Relaxed structures from a DFT study of these cases:
- a regular Si-Si bond with added NH near the interface of SiO2 on Si(001) (model 2)
- a regular Si-Si bond near the interface of SiO2 on Si(001) (model 2)

They can include metastable forms and reference structures, such as a clean host or a free molecule. Learned potentials proposed many of the starting structures, and made any amorphous part.

A periodic cell (H7NO84Si167), relaxed in r2SCAN:
259
Lattice="12.1738 0 0 0 12.1738 0 0.0833 -0.0539 29.9199" pbc="T T T"
H 12.109 8.172 0.054
Si 9.059 6.948 0.21
Si 7.031 10.747 0.537
Si 4.093 5.234 0.658
O 7.838 7.932 0.653
Si 0.921 0.412 0.827
O 8.588 5.574 0.927
O 3.827 6.783 1.045
H 3.514 1.226 1.098
Si 10.053 3.008 1.095
Si 11.151 7.752 1.091
O 2.029 11.418 1.134
Si 4.899 1.753 1.21
Si 0.016 4.095 1.218
Si 10.9 11.645 1.263
Si 7.301 8.836 1.932
O 2.965 9.089 1.873
Si 6.133 0.047 2.205
Si 8.718 4.586 2.228
Si 1.118 2.333 2.305
Si 4.721 3.749 2.365
Si 3.517 7.638 2.402
Si 2.496 10.555 2.443
Si 9.902 1.148 2.481
Si 12.037 6.062 2.462
Si 10.975 9.651 2.462
Si 6.722 4.263 3.53
Si 5.567 7.987 3.491
Si 7.91 0.655 3.631
Si 9.012 9.179 3.615
Si 4.336 11.485 3.603
Si 2.943 2.997 3.678
Si 1.777 6.667 3.7
Si 10.254 5.451 3.818
Si 0.619 10.214 3.819
Si 11.626 1.808 3.875
Si 6.107 6.116 4.89
Si 3.659 1.15 4.967
Si 7.287 2.468 4.987
Si 2.371 4.828 5.047
Si 9.614 7.341 5.04
Si 4.914 9.698 5.001
Si 8.467 10.984 5.009
Si 0.027 12.096 5.119
Si 10.948 3.648 5.157
Si 1.197 8.419 5.159
Si 5.465 1.814 6.344
Si 4.268 5.465 6.304
Si 1.872 0.551 6.406
Si 9.088 3.023 6.425
Si 7.832 6.693 6.401
Si 11.476 7.876 6.425
Si 3.078 9.079 6.39
Si 6.677 10.342 6.392
Si 10.312 11.529 6.39
Si 0.595 4.259 6.481
Si 6.067 -0.01 7.727
Si 4.855 3.64 7.711
Si 3.651 7.259 7.735
Si 9.719 1.178 7.753
Si 1.227 2.383 7.763
Si 8.471 4.861 7.763
Si 12.115 6.077 7.809
Si 7.252 8.52 7.765
Si 10.907 9.718 7.768
Si 2.452 10.903 7.757
Si 7.899 0.555 9.091
Si 11.564 1.762 9.114
Si 3.04 3.017 9.111
Si 6.657 4.231 9.122
Si 10.293 5.446 9.149
Si 1.803 6.704 9.111
Si 5.432 7.904 9.123
Si 9.084 9.111 9.12
Si 0.588 10.323 9.097
Si 4.256 11.551 9.103
Si 7.263 2.354 10.439
Si 2.41 4.859 10.442
Si 3.63 1.171 10.483
Si 10.922 3.583 10.457
Si 6.056 6.084 10.468
Si 9.697 7.304 10.479
Si 1.186 8.529 10.487
Si 4.83 9.743 10.479
Si 8.509 10.935 10.493
Si 12.171 12.115 10.509
Si 5.461 1.744 11.834
Si 9.089 2.918 11.786
Si 0.58 4.237 11.785
Si 4.227 5.469 11.812
Si 7.875 6.712 11.828
Si 11.513 7.93 11.841
Si 2.994 9.18 11.849
Si 6.661 10.352 11.819
Si 1.829 0.537 11.887
Si 10.348 11.495 11.885
Si 8.451 4.781 13.033
Si 1.224 2.425 13.137
Si 4.868 3.607 13.118
Si 12.08 6.06 13.116
Si 3.599 7.329 13.126
Si 9.71 1.136 13.229
Si 7.294 8.582 13.189
Si 10.941 9.697 13.328
Si 6.02 12.1 13.259
Si 2.404 10.913 13.374
Si 10.212 5.394 14.395
Si 1.737 6.72 14.41
Si 11.588 1.836 14.49
Si 3.081 2.987 14.473
Si 6.686 4.218 14.46
Si 5.435 7.95 14.461
Si 7.859 0.503 14.597
Si 9.067 9.16 14.68
Si 0.557 10.319 14.797
Si 4.269 11.465 14.762
Si 2.542 4.931 15.642
Si 6.19 6.14 15.708
Si 9.19 7.039 15.729
Si 7.396 2.445 15.822
Si 10.969 3.674 15.823
Si 12.146 0.148 16.023
Si 3.68 1.254 15.964
Si 1.168 8.338 16.048
Si 4.889 9.533 16.139
Si 8.49 10.983 16.166
O 7.686 6.608 16.305
Si 0.703 4.427 16.986
Si 4.17 5.99 17.011
N 10.167 6.988 17.12
Si 5.591 1.974 17.187
Si 9.341 2.621 17.175
Si 10.1 0.297 17.251
Si 3.231 8.207 17.31
Si 1.828 0.822 17.357
Si 11.81 7.224 17.507
Si 6.796 9.925 17.571
O 0.389 5.816 17.831
H 9.625 6.776 17.954
O 5.355 3.311 18.087
O 6.093 0.826 18.218
H 2.199 11.821 18.188
Si 1.526 2.898 18.513
O 9.104 3.369 18.644
Si 4.293 4.375 18.691
O 2.992 8.493 18.918
O 2.94 3.542 19.047
O 11.667 7.926 18.965
O 10.213 10.119 19.038
Si 6.046 11.599 19.011
Si 7.403 8.416 19.433
Si 10.576 11.661 19.385
O 6.402 7.118 19.536
O 8.985 7.936 19.598
O 4.545 11.428 19.609
Si 10.443 8.677 19.701
O 0.52 2.871 19.786
O 12.126 11.794 19.887
O 4.914 4.966 20.063
Si 8.924 3.169 20.245
O 7.069 11.668 20.269
O 7.941 1.923 20.516
Si 2.992 8.342 20.535
Si 5.453 6.372 20.645
H 7.114 9.229 20.634
O 9.657 12.107 20.648
O 2.378 0.081 20.841
O 10.349 2.823 20.918
Si 8.153 0.406 21.033
O 8.287 4.463 20.989
O 4.166 7.305 20.988
Si 3.698 11.312 20.978
O 1.526 7.932 21.078
Si 0.805 -0.015 21.227
Si 11.931 2.76 21.194
O 11.055 8.863 21.18
O 3.301 9.772 21.2
Si 0.097 7.997 21.842
O 0.226 1.359 21.853
O 6.351 5.975 21.941
O 11.699 6.486 21.867
O 0.117 3.935 22.218
O 4.605 11.741 22.237
Si 7.38 4.77 22.312
O 0.706 11.009 22.333
H 7.98 0.29 22.483
O 6.622 3.4 22.75
Si 12.018 5.338 22.945
O 0.234 8.676 23.317
O 8.281 5.215 23.588
Si 0.097 10.266 23.619
O 1.177 5.798 23.711
Si 4.633 0.026 23.78
O 4.986 1.593 23.769
O 10.745 10.78 23.802
O 10.845 5.3 24.037
Si 6.145 2.647 24.104
O 3.18 11.941 24.442
Si 9.454 4.785 24.626
O 5.744 11.413 24.634
O 9.58 3.171 24.737
O 7.358 1.848 24.834
O 8.235 10.643 24.775
O 5.62 6.363 24.95
O 6.344 8.887 24.948
O 0.973 10.607 24.942
O 3.259 5.205 25.002
Si 9.753 11.104 25.037
O 5.535 3.759 25.092
Si 1.675 5.398 25.18
O 9.689 0.542 25.259
Si 6.755 10.396 25.352
Si 8.857 1.918 25.453
Si 4.764 5.103 25.497
Si 2.425 11.028 25.533
O 0.99 3.971 25.584
Si 6.063 7.609 25.877
O 3.323 9.731 25.893
O 9.217 5.452 26.084
O 1.309 6.606 26.202
O 10.332 10.177 26.227
O 2.931 2.494 26.563
O 7.393 7.247 26.721
O 0.473 1.551 26.807
Si 1.384 2.916 26.758
O 4.87 7.918 26.922
O 2.216 11.794 26.94
O 8.775 2.244 27.031
O 6.693 10.535 26.984
O 4.743 5.17 27.114
H 3.626 2.648 27.211
Si 8.287 6.024 27.278
Si 3.745 9.004 27.288
O 12.039 8.497 27.493
Si 1.113 7.426 27.588
Si 11.155 9.873 27.572
Si 0.925 0.242 27.684
O 7.313 4.817 27.77
O 12.044 11.203 27.85
O 2.444 8.295 27.93
O 5.44 2.92 28.078
O 1.11 3.702 28.128
Si 5.776 4.513 28.154
O 5.518 0.295 28.255
O 4.435 10.054 28.324
Si 5.849 10.868 28.356
O 9.287 0.151 28.49
Si 8.879 1.72 28.539
O 9.161 6.592 28.523
O 0.934 6.283 28.74
O 10.027 9.789 28.759
Si 5.868 1.674 29.039
O 1.254 0.772 29.183
O 7.461 1.818 29.305
Si 1.305 4.781 29.293
O 9.882 2.645 29.403
O 5.487 5.124 29.613
Si 9.4 11.092 29.578
O 2.88 4.688 29.733

A periodic cell (H7NO84Si167), relaxed in HSE06:
259
Lattice="12.1738 0 0 0 12.1738 0 0.0833 -0.0539 29.9199" pbc="T T T"
H 12.086 8.154 0.069
Si 9.039 6.94 0.232
Si 7.036 10.745 0.551
Si 4.097 5.242 0.676
O 7.823 7.922 0.684
Si 0.922 0.411 0.848
O 8.583 5.568 0.953
H 3.517 1.224 1.148
Si 10.048 3.01 1.116
O 3.862 6.789 1.078
Si 11.132 7.746 1.111
Si 4.904 1.75 1.235
Si 0.006 4.098 1.237
O 2.032 11.427 1.164
Si 10.905 11.642 1.29
O 2.969 9.092 1.895
Si 7.299 8.84 1.954
Si 6.142 0.045 2.221
Si 1.116 2.338 2.314
Si 8.721 4.586 2.255
Si 4.73 3.752 2.376
Si 3.525 7.646 2.423
Si 9.907 1.148 2.499
Si 12.03 6.064 2.482
Si 10.976 9.646 2.481
Si 2.5 10.556 2.463
Si 6.724 4.265 3.548
Si 5.57 7.998 3.513
Si 7.914 0.657 3.646
Si 9.012 9.183 3.63
Si 4.343 11.488 3.615
Si 2.946 3 3.682
Si 1.777 6.67 3.708
Si 10.255 5.454 3.838
Si 0.622 10.213 3.832
Si 11.631 1.813 3.886
Si 6.111 6.121 4.9
Si 3.663 1.155 4.97
Si 7.289 2.47 4.998
Si 2.373 4.83 5.05
Si 4.918 9.706 5.018
Si 8.47 10.988 5.021
Si 9.614 7.346 5.051
Si 0.029 12.099 5.125
Si 10.951 3.651 5.168
Si 1.2 8.42 5.17
Si 5.467 1.818 6.348
Si 4.27 5.469 6.306
Si 1.876 0.555 6.406
Si 9.091 3.026 6.43
Si 7.834 6.697 6.409
Si 11.477 7.88 6.43
Si 3.08 9.083 6.396
Si 6.682 10.348 6.401
Si 10.316 11.532 6.395
Si 0.6 4.263 6.485
Si 6.069 -0.004 7.729
Si 4.857 3.645 7.71
Si 3.654 7.261 7.735
Si 9.723 1.181 7.754
Si 1.231 2.386 7.761
Si 8.474 4.864 7.764
Si 12.117 6.081 7.81
Si 7.254 8.525 7.768
Si 10.91 9.722 7.769
Si 2.454 10.909 7.756
Si 7.903 0.56 9.088
Si 11.569 1.765 9.109
Si 3.044 3.021 9.107
Si 6.66 4.235 9.118
Si 10.296 5.45 9.146
Si 1.806 6.709 9.107
Si 5.434 7.907 9.12
Si 9.086 9.115 9.117
Si 0.591 10.328 9.093
Si 4.258 11.556 9.098
Si 7.266 2.358 10.432
Si 10.926 3.586 10.449
Si 2.413 4.864 10.434
Si 3.633 1.175 10.476
Si 6.06 6.088 10.46
Si 9.699 7.308 10.473
Si 1.188 8.534 10.48
Si 4.831 9.748 10.469
Si 8.512 10.941 10.486
Si 12.174 12.119 10.501
Si 5.465 1.748 11.822
Si 9.094 2.921 11.773
Si 0.583 4.243 11.772
Si 4.231 5.474 11.8
Si 7.877 6.716 11.819
Si 11.515 7.935 11.832
Si 2.997 9.187 11.837
Si 6.661 10.36 11.804
Si 1.832 0.541 11.875
Si 10.352 11.498 11.873
Si 8.456 4.783 13.017
Si 1.225 2.431 13.117
Si 4.873 3.612 13.101
Si 12.082 6.064 13.101
Si 3.602 7.335 13.108
Si 9.712 1.138 13.213
Si 7.295 8.59 13.168
Si 6.021 12.104 13.245
Si 10.946 9.703 13.315
Si 2.407 10.918 13.358
Si 3.083 2.993 14.445
Si 6.693 4.217 14.441
Si 10.215 5.394 14.378
Si 1.74 6.728 14.387
Si 5.438 7.96 14.439
Si 11.591 1.84 14.469
Si 7.863 0.504 14.576
Si 9.065 9.168 14.655
Si 4.27 11.469 14.746
Si 0.565 10.324 14.779
Si 2.545 4.937 15.61
Si 6.197 6.147 15.674
Si 9.19 7.046 15.697
Si 7.401 2.441 15.801
Si 10.971 3.672 15.803
Si 3.679 1.263 15.937
Si 12.155 0.156 15.998
Si 1.176 8.344 16.026
Si 4.893 9.538 16.119
Si 8.492 10.987 16.143
O 7.688 6.618 16.269
Si 0.708 4.434 16.953
Si 4.176 5.999 16.967
N 10.166 7.009 17.087
Si 10.108 0.295 17.216
Si 5.588 1.982 17.16
Si 9.344 2.615 17.152
Si 1.829 0.847 17.334
Si 3.238 8.207 17.283
Si 11.809 7.23 17.473
Si 6.793 9.945 17.552
O 0.384 5.823 17.782
H 9.62 6.841 17.926
O 5.364 3.334 18.035
O 6.063 0.841 18.205
H 2.204 11.854 18.171
Si 1.54 2.926 18.491
O 9.1 3.349 18.624
Si 4.309 4.395 18.65
O 11.668 7.916 18.936
O 3.002 8.469 18.894
O 2.96 3.562 19.006
O 10.264 10.126 19.005
Si 6.04 11.616 18.997
Si 7.412 8.447 19.417
Si 10.596 11.671 19.352
O 6.411 7.155 19.535
O 8.993 7.966 19.561
O 4.552 11.429 19.613
Si 10.459 8.683 19.673
O 0.555 2.921 19.776
O 12.137 11.835 19.863
O 4.934 4.989 20.016
Si 8.94 3.169 20.228
O 7.073 11.687 20.243
O 7.965 1.926 20.526
Si 2.996 8.33 20.511
Si 5.466 6.384 20.626
H 7.143 9.267 20.615
O 9.662 12.102 20.604
O 2.385 0.074 20.837
O 10.376 2.837 20.877
Si 8.169 0.401 21.013
O 8.304 4.458 20.981
O 4.172 7.302 20.974
Si 3.699 11.301 20.973
O 1.53 7.923 21.055
Si 0.81 0.009 21.21
Si 11.953 2.791 21.173
O 11.066 8.855 21.153
O 3.296 9.762 21.17
O 0.254 1.393 21.827
Si 0.108 8.003 21.827
O 6.363 5.968 21.915
O 11.705 6.499 21.883
O 0.109 3.955 22.217
O 4.593 11.709 22.245
Si 7.39 4.766 22.297
O 0.674 11.044 22.319
H 8.008 0.257 22.46
O 6.625 3.404 22.738
Si 12.011 5.348 22.957
O 0.25 8.703 23.288
O 8.283 5.206 23.578
Si 0.098 10.285 23.607
O 5.012 1.576 23.741
O 1.165 5.796 23.733
Si 4.646 0.014 23.779
O 10.745 10.777 23.818
O 10.834 5.307 24.043
Si 6.144 2.652 24.088
O 3.204 11.95 24.465
Si 9.445 4.794 24.633
O 5.76 11.403 24.627
O 7.358 1.878 24.84
O 9.58 3.185 24.768
O 8.24 10.63 24.799
O 0.988 10.626 24.917
O 3.243 5.225 25.024
O 5.611 6.362 24.954
O 6.347 8.881 24.967
Si 9.753 11.107 25.049
O 5.499 3.757 25.058
Si 1.661 5.407 25.203
O 9.674 0.546 25.251
Si 6.757 10.39 25.365
Si 8.854 1.926 25.465
Si 4.753 5.102 25.493
Si 2.424 11.042 25.538
O 0.981 3.984 25.62
Si 6.048 7.603 25.887
O 3.307 9.742 25.915
O 9.194 5.471 26.085
O 1.287 6.617 26.216
O 10.337 10.197 26.246
O 2.917 2.493 26.572
O 7.365 7.238 26.746
O 0.462 1.566 26.845
Si 1.379 2.925 26.785
O 4.845 7.913 26.916
O 2.197 11.809 26.938
O 8.775 2.226 27.046
O 6.68 10.542 26.993
O 4.75 5.152 27.108
H 3.618 2.636 27.212
Si 8.269 6.021 27.293
Si 3.734 9.004 27.298
O 12.034 8.51 27.514
Si 1.101 7.433 27.602
Si 11.153 9.885 27.591
Si 0.92 0.249 27.704
O 7.305 4.805 27.778
O 2.435 8.295 27.94
O 12.044 11.21 27.87
O 5.427 2.91 28.097
O 1.13 3.708 28.159
Si 5.769 4.5 28.158
O 5.499 0.284 28.284
O 4.439 10.036 28.339
Si 5.844 10.862 28.371
O 9.294 0.159 28.529
O 9.134 6.585 28.545
Si 8.872 1.72 28.559
O 0.922 6.289 28.751
O 10.029 9.801 28.777
Si 5.855 1.664 29.055
O 1.256 0.762 29.204
O 7.447 1.804 29.308
Si 1.297 4.795 29.316
O 9.856 2.656 29.429
O 5.47 5.118 29.61
Si 9.404 11.095 29.604
O 2.86 4.719 29.784
